Relaxed structures from a DFT study of an O vacancy near the interface of SiO2 on 4H-SiC(1-100)

They can include metastable forms and reference structures, such as a clean host or a free molecule. Learned potentials proposed many of the starting structures, and made any amorphous part.

A periodic cell (C80H4O68Si112, charge -1, net moment 1 μB), relaxed in r2SCAN:
264
Lattice="12.3112 0 0 0 10.0772 0 -0.1149 0.7693 25.09" pbc="T T T"
Si 7.569 5.157 0.212
Si 4.508 5.261 0.207
C 1.452 7.166 0.233
C 4.583 7.169 0.194
H 3.013 10.005 0.188
Si 10.696 5.113 0.315
Si 1.44 5.274 0.302
C 10.715 7.008 0.387
C 7.621 6.977 0.504
Si 9.124 2.58 1.125
Si 2.991 2.761 1.119
C 6.031 4.534 1.083
C 9.112 4.464 1.087
Si 3.019 7.739 1.136
Si 6.063 2.649 1.152
Si 12.248 2.622 1.151
C 12.257 4.513 1.159
C 2.993 4.656 1.19
Si 6.091 7.749 1.167
Si 9.156 7.719 1.189
Si 12.243 7.733 1.205
C 3.006 9.606 1.213
C 6.121 9.617 1.233
C 9.133 9.576 1.213
C 12.191 9.608 1.197
Si 1.452 0.169 2.038
Si 4.557 0.177 2.038
C 10.691 2.038 2.046
C 1.488 2.064 2.029
C 4.506 2.074 2.017
Si 7.632 0.139 2.118
Si 10.662 0.142 2.072
C 7.598 2.038 2.081
Si 6.069 5.185 2.896
Si 9.144 5.155 2.888
Si 12.244 5.171 2.937
C 3.014 7.113 2.936
C 6.077 7.082 2.948
Si 3.006 5.225 2.953
C 9.18 7.051 2.96
C 12.259 7.072 2.964
Si 1.474 2.679 3.812
Si 4.53 2.68 3.804
Si 7.62 2.668 3.822
Si 10.696 2.664 3.808
C 1.471 4.568 3.846
C 4.541 4.569 3.824
C 7.611 4.556 3.807
C 10.692 4.552 3.809
Si 1.477 7.722 3.835
Si 4.549 7.729 3.826
Si 7.634 7.695 3.829
Si 10.709 7.698 3.837
C 1.462 9.61 3.83
C 4.548 9.616 3.834
C 7.635 9.585 3.883
C 10.696 9.589 3.855
Si 9.171 0.149 4.741
Si 3.005 0.161 4.709
Si 6.088 0.156 4.72
Si 12.237 0.156 4.717
C 9.167 2.047 4.724
C 3.001 2.056 4.711
C 6.076 2.051 4.7
C 12.239 2.053 4.706
Si 1.469 5.202 5.616
Si 4.55 5.202 5.593
Si 7.629 5.196 5.585
Si 10.701 5.195 5.586
C 1.479 7.097 5.626
C 4.553 7.098 5.611
C 7.638 7.087 5.614
C 10.713 7.087 5.621
Si 3.005 2.683 6.475
Si 6.09 2.679 6.46
Si 9.177 2.679 6.489
Si 12.238 2.682 6.477
C 3.015 4.573 6.507
C 6.087 4.568 6.474
C 9.173 4.568 6.489
C 12.233 4.572 6.501
Si 3.02 7.721 6.503
Si 6.101 7.72 6.487
Si 9.177 7.717 6.501
Si 12.245 7.719 6.507
C 3.008 9.609 6.497
C 6.096 9.607 6.5
C 9.182 9.606 6.521
C 12.245 9.607 6.505
C 4.553 2.057 7.337
C 1.457 2.06 7.366
C 7.632 2.057 7.362
C 10.717 2.066 7.406
Si 1.469 10.242 7.38
Si 4.554 10.238 7.363
Si 7.64 10.24 7.38
Si 10.718 10.244 7.403
Si 6.094 5.205 8.238
Si 3.022 5.205 8.288
Si 9.18 5.208 8.264
Si 12.231 5.207 8.281
C 3.031 7.1 8.293
C 6.117 7.097 8.265
C 9.183 7.101 8.286
C 12.243 7.1 8.301
Si 1.454 2.682 9.13
Si 4.564 2.688 9.084
Si 7.636 2.689 9.123
C 7.628 4.578 9.106
C 4.567 9.6 9.137
Si 10.723 2.697 9.19
C 1.458 4.572 9.158
C 4.58 4.577 9.178
C 10.7 4.589 9.218
Si 1.483 7.728 9.162
Si 4.595 7.716 9.157
Si 7.648 7.731 9.167
Si 10.702 7.732 9.196
C 1.469 9.615 9.167
C 7.653 9.616 9.162
C 10.729 9.621 9.191
C 3.021 2.034 9.921
C 6.083 2.055 9.967
C 9.168 2.063 10.03
Si 3.03 10.213 10.014
Si 6.101 10.248 10.005
C -0.043 2.087 10.123
Si 9.19 10.257 10.059
Si 12.259 10.26 10.094
Si 7.626 5.223 10.849
Si 1.458 5.226 10.921
C 1.494 7.117 10.942
Si 4.625 5.209 10.987
Si 10.697 5.247 11.021
C 4.643 7.103 10.951
C 7.659 7.121 10.962
C 10.688 7.14 11.014
Si 3.011 2.69 11.614
Si 6.047 2.668 11.713
Si 9.188 2.676 11.796
C 3.009 4.579 11.75
C 9.103 4.551 11.775
Si 3.085 7.689 11.786
Si -0.049 7.762 11.816
C 3.05 9.559 11.802
C 6.116 9.665 11.778
Si -0.037 2.748 11.94
C 6.187 4.541 11.867
C 12.244 4.645 11.938
Si 6.154 7.792 11.858
Si 9.153 7.806 11.901
C -0.043 9.623 11.895
C 9.2 9.684 11.858
C 4.496 2.081 12.584
C 7.582 2.112 12.637
C 1.594 2.042 12.665
C 10.711 2.084 12.727
Si 1.548 10.215 12.695
Si 4.567 10.269 12.658
Si 7.626 10.325 12.684
Si 10.742 10.289 12.807
O 8.688 4.94 13.147
O 3.25 6.922 13.247
O 12.245 7.115 13.323
Si 7.146 4.444 13.525
Si 2.97 5.326 13.454
O 6.368 7.507 13.497
O 8.954 7.567 13.542
Si 0.069 5.516 13.614
H 10.636 2.477 13.751
O 7.293 2.832 13.892
O 2.121 2.507 13.967
Si 3.767 2.772 14.116
H 4.596 9.822 14.066
O 1.544 5.228 14.203
O 1.71 9.706 14.224
O 7.591 9.736 14.208
O 4.005 4.402 14.312
Si 7.642 8.108 14.373
O 10.822 9.847 14.39
O 11.356 5.151 14.804
O 6.679 5.134 14.875
O 4.259 2.093 15.472
Si 1.761 9.016 15.679
O 2.791 7.756 15.779
Si 11.195 9.442 15.92
O 7.652 7.871 15.98
O 0.239 8.545 15.992
O 11.069 3.124 16.378
Si 11.345 4.721 16.359
Si 6.139 5.205 16.391
O 5.115 6.464 16.417
O 9.968 8.703 16.63
O 2.287 10.144 16.73
O 11.524 0.649 16.834
Si 4.034 7.579 16.822
Si 4.22 2.884 16.885
O 5.503 3.834 16.967
O 2.965 3.9 16.978
O 4.644 9.098 17.04
O 0.463 4.97 17.125
O 10.136 5.465 17.109
O 7.44 5.316 17.295
Si 8.525 8.395 17.289
Si 11.73 2.097 17.439
O 0.976 2.467 17.685
Si 3.602 10.208 17.69
Si 1.578 3.974 17.787
O 4.17 1.636 17.919
Si 8.821 5.568 18.047
O 7.851 9.683 18.061
O 3.39 7.151 18.248
O 8.711 7.177 18.378
O 11.054 2.328 18.88
O 8.927 4.414 19.189
O 3.219 9.649 19.161
O 1.955 4.389 19.299
Si 3.531 8.102 19.559
O 9.794 9.889 19.586
Si 8.199 10.267 19.583
O 8.026 1.846 19.883
O 5.066 8.011 20.023
O 12.171 8.366 20.022
Si 8.68 3.335 20.407
Si 11.407 2.298 20.468
Si 11.06 9.471 20.523
O 2.43 7.614 20.602
O 7.269 9.374 20.624
Si 1.34 4.461 20.798
O 11.823 0.785 20.855
O 0.293 3.251 20.933
O 0.548 5.876 20.914
Si 0.862 7.467 20.973
O 10.047 2.855 21.132
Si 6.253 8.151 21.104
O 6.978 6.699 21.2
O 7.993 4.319 21.538
O 10.346 8.822 21.758
O 2.521 4.228 21.906
Si 7.83 5.796 22.257
O 0.703 7.989 22.476
O 5.515 8.302 22.534
O 9.07 6.799 22.633
Si 9.604 8.295 23.046
O 2.971 9.03 23.192
Si 2.748 4.524 23.488
O 8.537 9.363 23.624
O 7.209 5.5 23.728
Si 1.411 8.828 23.654
Si 4.526 8.928 23.656
O 0.749 10.325 23.703
O 4.089 5.43 23.774
O 5.108 10.45 23.764
O 10.443 0.854 23.901
O 1.441 5.418 23.883
H 10.675 5.471 23.994
O 10.838 8.149 24.097
Si 8.831 0.869 24.485
Si 11.904 1.021 24.562
Si 6.342 1.086 24.602
O 2.836 3.264 24.552
O 8.944 2.615 24.771
O 12.191 2.639 24.766
O 5.94 2.692 24.771

A periodic cell (C80H4O68Si112, charge +2), relaxed in r2SCAN:
264
Lattice="12.3112 0 0 0 10.0772 0 -0.1149 0.7693 25.09" pbc="T T T"
Si 7.626 5.178 0.154
Si 4.532 5.273 0.163
C 7.771 7.101 0.196
C 1.505 7.186 0.231
C 4.619 7.188 0.152
H 3.039 10.036 0.165
Si 10.764 5.145 0.325
Si 1.491 5.295 0.3
C 10.752 7.04 0.365
C 6.089 4.588 1.046
Si -0.003 2.662 1.143
Si 6.115 2.712 1.149
Si 3.033 2.79 1.106
C 9.156 4.545 1.1
Si 6.163 7.745 1.07
Si 3.064 7.761 1.124
Si 9.174 2.702 1.214
C -0.003 4.542 1.164
C 3.044 4.679 1.179
Si 9.227 7.73 1.216
Si 12.297 7.758 1.175
C 3.055 9.633 1.188
C 6.183 9.632 1.196
C 9.185 9.626 1.211
C 12.25 9.64 1.186
Si 1.511 0.2 2.039
Si 4.575 0.216 2.032
C 1.537 2.091 2.021
C 4.564 2.106 1.99
C 10.742 2.082 2.043
Si 7.672 0.196 2.118
Si 10.755 0.194 2.091
C 7.639 2.086 2.072
Si 6.117 5.216 2.879
Si 9.187 5.205 2.91
Si 12.291 5.203 2.94
Si 3.051 5.253 2.942
C 3.062 7.141 2.913
C 6.153 7.114 2.862
C 12.293 7.104 2.935
C 9.212 7.099 2.957
Si 1.52 2.713 3.808
Si 4.579 2.717 3.798
Si 7.658 2.71 3.837
Si 10.744 2.706 3.824
C 1.517 4.6 3.835
C 4.591 4.602 3.802
C 7.651 4.593 3.798
C 10.733 4.589 3.805
Si 1.52 7.747 3.821
Si 7.668 7.732 3.819
Si 10.758 7.727 3.835
Si 4.604 7.75 3.786
C 1.508 9.637 3.815
C 4.605 9.642 3.803
C 10.738 9.62 3.846
C 7.675 9.622 3.857
Si -0.02 0.189 4.717
Si 3.049 0.19 4.7
Si 6.127 0.193 4.716
Si 9.211 0.186 4.738
C 3.05 2.083 4.692
C 6.117 2.083 4.691
C 9.207 2.08 4.712
C 12.286 2.083 4.697
Si 1.509 5.229 5.612
Si 4.592 5.23 5.584
Si 7.663 5.228 5.587
Si 10.74 5.226 5.592
C 1.516 7.123 5.603
C 4.601 7.126 5.571
C 7.67 7.119 5.591
C 10.75 7.117 5.605
Si 3.046 2.711 6.469
Si 6.127 2.709 6.463
Si 9.213 2.709 6.491
Si 12.278 2.711 6.478
C 3.055 4.599 6.492
C 6.123 4.595 6.464
C 9.207 4.596 6.479
C 12.271 4.598 6.492
Si -0.027 7.743 6.5
Si 3.06 7.743 6.482
Si 6.134 7.747 6.475
Si 9.211 7.745 6.49
C -0.029 9.632 6.491
C 3.052 9.633 6.476
C 6.134 9.635 6.482
C 9.217 9.633 6.503
C 4.59 2.082 7.329
C 1.499 2.082 7.353
C 7.667 2.083 7.352
C 10.754 2.089 7.393
Si 1.509 10.266 7.374
Si 4.591 10.265 7.359
Si 7.675 10.268 7.374
Si 10.754 10.268 7.397
Si 6.123 5.23 8.236
C 6.146 7.121 8.243
Si 3.055 5.228 8.281
Si 9.21 5.233 8.262
Si 12.265 5.23 8.279
C -0.036 7.121 8.285
C 3.064 7.121 8.268
C 9.212 7.124 8.265
Si 1.489 2.703 9.126
Si 4.592 2.712 9.083
Si 7.665 2.714 9.121
C 1.489 4.59 9.149
C 7.657 4.599 9.101
Si 4.622 7.737 9.146
C 4.599 9.621 9.124
C 7.683 9.639 9.146
Si 10.758 2.716 9.181
C 4.609 4.599 9.169
C 10.727 4.605 9.212
Si 1.515 7.745 9.155
Si 10.732 7.749 9.184
Si 7.677 7.753 9.152
C 1.504 9.633 9.152
C 10.759 9.638 9.175
C 3.052 2.051 9.919
C 6.113 2.075 9.963
C 9.198 2.083 10.023
Si 3.062 10.232 10.015
Si 6.132 10.269 10.002
C -0.014 2.099 10.11
Si -0.021 10.271 10.089
Si 9.222 10.273 10.052
Si 7.644 5.246 10.846
Si 1.484 5.24 10.92
C 1.518 7.129 10.931
C 4.666 7.121 10.931
C 7.681 7.139 10.936
Si 4.642 5.23 10.986
Si 10.727 5.258 11.018
C 10.711 7.148 10.992
Si 3.035 2.71 11.617
Si 6.057 2.689 11.71
C 3.032 4.594 11.749
Si 9.226 2.684 11.786
C 9.108 4.564 11.794
Si 3.108 7.702 11.782
Si -0.029 7.763 11.816
Si 6.175 7.806 11.839
C 3.076 9.575 11.794
C 6.141 9.685 11.77
C 9.225 9.694 11.841
Si -0.013 2.759 11.926
C -0.047 4.649 11.932
C 6.207 4.556 11.865
Si 9.177 7.815 11.881
C -0.019 9.626 11.881
C 4.515 2.096 12.597
C 1.614 2.047 12.662
C 7.598 2.119 12.653
C 10.731 2.082 12.724
Si 1.566 10.217 12.701
Si 4.591 10.282 12.665
Si 7.66 10.321 12.691
Si 10.768 10.284 12.806
O 8.706 4.931 13.157
O 3.282 6.932 13.233
O 12.236 7.105 13.315
Si 7.144 4.47 13.532
Si 2.987 5.343 13.463
O 6.386 7.487 13.462
O 8.972 7.549 13.508
Si 0.074 5.509 13.628
H 10.664 2.48 13.747
O 7.347 2.84 13.873
O 2.119 2.519 13.954
Si 3.762 2.78 14.141
H 4.626 9.823 14.068
O 1.558 5.246 14.198
O 1.72 9.703 14.221
O 7.616 9.708 14.198
O 4.005 4.407 14.325
Si 7.657 8.077 14.35
O 10.821 9.82 14.369
O 11.365 5.084 14.797
O 6.642 5.114 14.881
O 4.212 2.078 15.494
O 2.789 7.734 15.74
Si 1.754 8.989 15.673
O 7.645 7.797 15.938
Si 11.184 9.405 15.905
O 0.228 8.509 15.962
Si 11.324 4.684 16.369
Si 6.102 5.161 16.409
O 11.008 3.097 16.451
O 5.07 6.41 16.465
O 9.944 8.672 16.602
O 2.272 10.1 16.744
O 11.514 0.615 16.803
Si 3.977 7.524 16.839
Si 4.193 2.837 16.931
O 5.484 3.781 16.976
O 2.949 3.86 17.075
O 0.445 4.936 17.119
O 10.117 5.463 17.088
O 4.611 9.024 17.106
Si 8.498 8.349 17.247
O 7.419 5.271 17.287
Si 11.692 2.038 17.468
O 0.929 2.431 17.713
Si 3.572 10.15 17.726
Si 1.527 3.935 17.823
O 4.16 1.571 17.944
Si 8.8 5.541 18.024
O 7.762 9.641 17.954
O 3.23 7.097 18.219
O 8.671 7.15 18.359
O 11.022 2.149 18.93
O 8.905 4.376 19.168
O 3.154 9.595 19.193
O 1.803 4.354 19.359
Si 8.014 10.213 19.483
Si 3.308 8.017 19.552
O 9.587 9.793 19.606
O 7.891 1.793 19.788
O 4.797 7.788 20.138
Si 8.572 3.252 20.316
O 11.665 8.15 20.376
Si 11.286 2.167 20.527
O 2.071 7.608 20.483
O 7.011 9.326 20.469
Si 10.665 9.392 20.734
Si 1.205 4.343 20.856
O 11.541 0.647 21.044
O 0.208 3.081 21.013
Si 6.105 8.065 21.028
O 9.908 2.785 21.114
O 0.379 5.732 21.073
Si 0.597 7.339 21.075
O 6.931 6.671 21.191
O 7.799 4.182 21.451
O 2.445 4.148 21.925
O 9.65 9.048 21.953
Si 7.782 5.661 22.138
O 9.192 6.486 22.396
O 5.514 8.309 22.519
O 0.62 7.896 22.587
Si 9.35 7.961 23.067
O 2.96 8.979 23.118
Si 2.749 4.507 23.466
Si 1.422 8.793 23.633
Si 4.497 8.889 23.595
O 4.101 5.42 23.746
O 7.27 5.49 23.691
O 0.795 10.314 23.68
O 5.041 10.467 23.715
O 10.507 0.864 23.92
O 1.465 5.417 23.898
O 7.983 8.401 23.935
H 10.71 5.502 24.004
O 10.629 8.155 24.049
Si 12.021 1.046 24.559
Si 6.133 1.114 24.629
Si 9.098 1.172 24.646
O 2.876 3.261 24.553
O 6.003 2.72 24.74
O -0.084 2.666 24.753
O 9.001 2.788 24.792

A periodic cell (C80H4O68Si112, charge +2), relaxed in r2SCAN:
264
Lattice="12.3112 0 0 0 10.0772 0 -0.1149 0.7693 25.09" pbc="T T T"
Si 7.627 5.189 0.137
Si 4.528 5.262 0.166
C 7.766 7.112 0.194
C 1.511 7.168 0.231
C 4.613 7.177 0.15
H 3.009 10.033 0.197
Si 10.78 5.143 0.308
Si 1.498 5.28 0.31
C 10.76 7.038 0.36
C 6.092 4.594 1.039
Si 3.035 2.788 1.121
C 9.162 4.541 1.069
Si 3.062 7.748 1.139
Si 6.157 7.728 1.065
Si 0.025 2.666 1.156
Si 6.109 2.734 1.165
Si 9.173 2.707 1.196
C 0.003 4.539 1.166
C 3.049 4.671 1.186
Si -0.003 7.745 1.179
Si 9.236 7.702 1.213
C 3.055 9.623 1.215
C 6.151 9.629 1.172
C 9.2 9.608 1.164
C 12.286 9.634 1.185
C 1.549 2.085 2.04
C 4.568 2.101 1.999
C 7.641 2.09 2.041
C 10.746 2.074 2.013
Si 1.523 0.194 2.08
Si 4.55 0.21 2.102
Si 7.668 0.209 2.076
Si 10.794 0.187 2.11
Si 6.118 5.218 2.885
Si 9.191 5.198 2.904
Si 12.296 5.199 2.947
C -0.012 7.1 2.934
C 3.063 7.134 2.918
C 6.151 7.116 2.854
C 9.216 7.095 2.949
Si 3.054 5.246 2.955
Si 1.526 2.711 3.829
Si 4.58 2.716 3.819
Si 7.661 2.708 3.835
Si 10.747 2.702 3.822
C 1.52 4.596 3.839
C 4.596 4.6 3.803
C 7.655 4.59 3.785
C 10.735 4.584 3.796
Si 1.523 7.74 3.837
Si 4.604 7.739 3.802
Si 7.671 7.729 3.815
Si 10.763 7.717 3.84
C 1.512 9.63 3.835
C 4.603 9.632 3.83
C 7.676 9.623 3.812
C 10.744 9.613 3.838
Si -0.019 0.184 4.736
Si 3.049 0.186 4.732
Si 6.139 0.188 4.722
Si 9.21 0.182 4.731
C 3.055 2.079 4.701
C 6.125 2.079 4.683
C 9.209 2.077 4.697
C 12.284 2.079 4.693
Si 1.512 5.225 5.625
Si 4.595 5.225 5.596
Si 7.667 5.225 5.59
Si 10.742 5.221 5.598
C 1.518 7.118 5.607
C 4.604 7.121 5.574
C 7.673 7.118 5.58
C 10.754 7.112 5.601
Si 3.049 2.707 6.486
Si 6.133 2.705 6.471
Si 9.216 2.705 6.495
Si 12.278 2.707 6.488
C 3.058 4.595 6.493
C 6.129 4.591 6.459
C 9.21 4.593 6.472
C 12.272 4.594 6.49
Si -0.025 7.739 6.511
Si 3.063 7.739 6.496
Si 6.14 7.743 6.482
Si 9.214 7.741 6.493
C -0.029 9.628 6.494
C 3.053 9.628 6.488
C 6.142 9.631 6.476
C 9.217 9.63 6.489
C 4.596 2.077 7.326
C 7.672 2.079 7.349
C 1.499 2.079 7.353
C 10.753 2.087 7.389
Si 1.509 10.262 7.388
Si 4.597 10.26 7.367
Si 7.679 10.263 7.38
Si 10.753 10.266 7.402
Si 6.128 5.224 8.243
C 6.149 7.116 8.241
Si 3.058 5.223 8.293
Si 9.213 5.228 8.269
Si 12.265 5.225 8.289
C -0.034 7.118 8.285
C 3.066 7.116 8.27
C 9.215 7.121 8.261
Si 1.49 2.699 9.137
Si 4.599 2.705 9.091
Si 7.669 2.708 9.132
C 1.493 4.588 9.148
C 7.661 4.595 9.096
C 4.603 9.616 9.123
C 7.686 9.634 9.142
Si 10.755 2.715 9.194
C 4.613 4.594 9.166
C 10.731 4.605 9.208
Si 1.517 7.743 9.162
Si 4.627 7.732 9.151
Si 7.68 7.748 9.157
Si 10.734 7.749 9.19
C 1.504 9.63 9.156
C 10.758 9.638 9.172
C 3.056 2.048 9.914
C 6.115 2.071 9.961
C 9.201 2.08 10.023
Si 3.065 10.228 10.017
Si 6.134 10.265 10.003
C -0.013 2.099 10.108
Si -0.021 10.272 10.091
Si 9.221 10.275 10.055
Si 1.487 5.236 10.926
Si 7.65 5.236 10.853
C 1.522 7.127 10.933
C 4.668 7.113 10.93
C 7.685 7.134 10.934
Si 4.652 5.22 10.991
Si 10.722 5.259 11.027
C 10.715 7.152 10.992
Si 3.04 2.7 11.62
Si 6.071 2.677 11.723
C 3.037 4.589 11.747
Si 9.213 2.687 11.804
C 9.125 4.563 11.778
Si 3.114 7.698 11.783
Si -0.027 7.767 11.814
Si 6.177 7.802 11.835
C 3.078 9.569 11.794
C 6.142 9.675 11.765
C 9.224 9.695 11.839
Si -0.012 2.757 11.937
C 6.21 4.551 11.859
C -0.042 4.652 11.929
Si 9.179 7.818 11.88
C -0.017 9.629 11.881
C 4.519 2.089 12.594
C 7.607 2.117 12.637
C 1.615 2.048 12.653
C 10.738 2.089 12.72
Si 1.571 10.221 12.693
Si 4.595 10.276 12.66
Si 7.652 10.329 12.681
Si 10.764 10.293 12.796
O 8.699 4.947 13.148
O 3.285 6.927 13.235
O 12.243 7.109 13.314
Si 7.157 4.451 13.533
Si 2.993 5.335 13.461
O 6.384 7.489 13.458
O 8.975 7.559 13.509
Si 0.082 5.512 13.62
H 10.668 2.479 13.746
O 7.309 2.837 13.888
O 2.126 2.521 13.952
Si 3.77 2.773 14.134
H 4.629 9.814 14.062
O 1.563 5.246 14.198
O 1.724 9.701 14.217
O 7.611 9.715 14.192
O 4.01 4.401 14.328
Si 7.655 8.085 14.337
O 10.822 9.823 14.363
O 11.372 5.095 14.794
O 6.648 5.129 14.872
O 4.205 2.075 15.498
Si 1.756 8.996 15.669
O 2.789 7.738 15.76
O 7.644 7.806 15.93
Si 11.185 9.414 15.894
O 0.231 8.521 15.969
Si 11.328 4.701 16.362
Si 6.108 5.165 16.393
O 11.004 3.116 16.458
O 5.076 6.415 16.475
O 9.948 8.686 16.606
O 2.275 10.11 16.741
O 11.511 0.627 16.796
Si 3.985 7.529 16.849
Si 4.198 2.844 16.924
O 5.489 3.787 16.97
O 2.955 3.869 17.087
O 0.448 4.948 17.123
O 10.127 5.487 17.087
O 4.616 9.03 17.124
Si 8.496 8.362 17.229
O 7.42 5.272 17.285
Si 11.691 2.048 17.458
O 0.927 2.44 17.717
Si 3.573 10.164 17.722
Si 1.529 3.942 17.817
O 4.164 1.582 17.948
O 7.758 9.659 17.936
Si 8.802 5.561 18.009
O 3.256 7.103 18.244
O 8.662 7.168 18.352
O 11.019 2.152 18.925
O 8.918 4.399 19.164
O 3.144 9.614 19.194
O 1.796 4.357 19.362
Si 7.998 10.238 19.456
Si 3.279 8.039 19.563
O 9.565 9.813 19.609
O 7.881 1.817 19.773
O 4.734 7.817 20.24
Si 8.575 3.271 20.297
O 11.605 8.136 20.382
O 6.988 9.353 20.445
Si 11.281 2.167 20.517
O 2.008 7.636 20.458
Si 10.639 9.405 20.73
Si 1.196 4.339 20.852
O 11.538 0.645 21.038
O 0.202 3.076 21.022
Si 6.098 8.102 21.032
O 9.901 2.784 21.109
O 0.365 5.725 21.083
Si 0.551 7.334 21.064
O 6.915 6.7 21.192
O 7.807 4.208 21.44
O 2.437 4.139 21.929
O 9.629 9.101 21.972
Si 7.776 5.685 22.123
O 9.177 6.522 22.406
O 0.551 7.892 22.585
O 5.598 8.397 22.558
O 2.953 8.774 23.035
Si 9.335 7.997 23.072
Si 2.751 4.499 23.465
Si 1.432 8.722 23.617
Si 4.46 8.819 23.578
O 4.101 5.415 23.745
O 7.26 5.497 23.677
O 0.954 10.302 23.694
O 4.79 10.486 23.698
O 10.699 0.894 23.864
O 1.47 5.405 23.907
O 7.983 8.456 23.95
H 10.741 5.508 23.984
O 10.617 8.193 24.055
Si -0.111 1.05 24.569
O 2.901 3.253 24.561
O 5.943 2.728 24.719
Si 5.656 1.171 24.753
Si 9.44 1.206 24.754
O 0.015 2.673 24.76
O 8.987 2.733 24.751
